Relaxed structures from a DFT study of the gas-phase abstraction Ru(cymene)(tmm) + OH → Ru(cyclo[C(CH(CH2)(CH3))CHCHC(CH3)CHCH])(tmm) + H2O; cymene: p-cymene, tmm: trimethylenemethane

They can include metastable forms and fragments. Learned potentials proposed many of the starting structures.

The reactants' complex (14 C, 21 H, 1 O and 1 Ru atoms, doublet), relaxed in ωB97X-D3(BJ):
37
pbc="F F F"
Ru -0.131 0.159 -1.538
C 0.321 -0.04 -3.575
H 1.221 -0.619 -3.813
H 0.176 0.853 -4.194
C -0.86 -0.764 -3.141
C -1.908 0.114 -2.684
H -2.095 1.04 -3.239
H -2.791 -0.32 -2.201
C -0.571 -1.814 -2.2
H 0.318 -2.433 -2.361
H -1.404 -2.323 -1.7
C -2.37 2.892 0.57
H -2.343 3.047 -0.522
H -3.387 2.555 0.83
H -2.195 3.864 1.054
C -1.333 1.878 0.979
C -1.498 0.516 0.626
H -2.443 0.194 0.18
C -0.525 -0.437 0.96
H -0.719 -1.493 0.76
C 0.647 -0.059 1.658
C 1.724 -1.084 1.967
H 2.507 -0.559 2.541
C 1.199 -2.233 2.836
H 0.753 -1.857 3.769
H 2.014 -2.927 3.098
H 0.428 -2.816 2.305
C 2.362 -1.602 0.67
H 1.622 -2.152 0.064
H 3.196 -2.288 0.89
H 2.736 -0.768 0.059
C 0.79 1.276 2.005
H 1.692 1.596 2.535
C -0.185 2.231 1.672
H -0.027 3.277 1.953
O 1.26 1.387 -1.05
H 1.818 1.712 -1.762
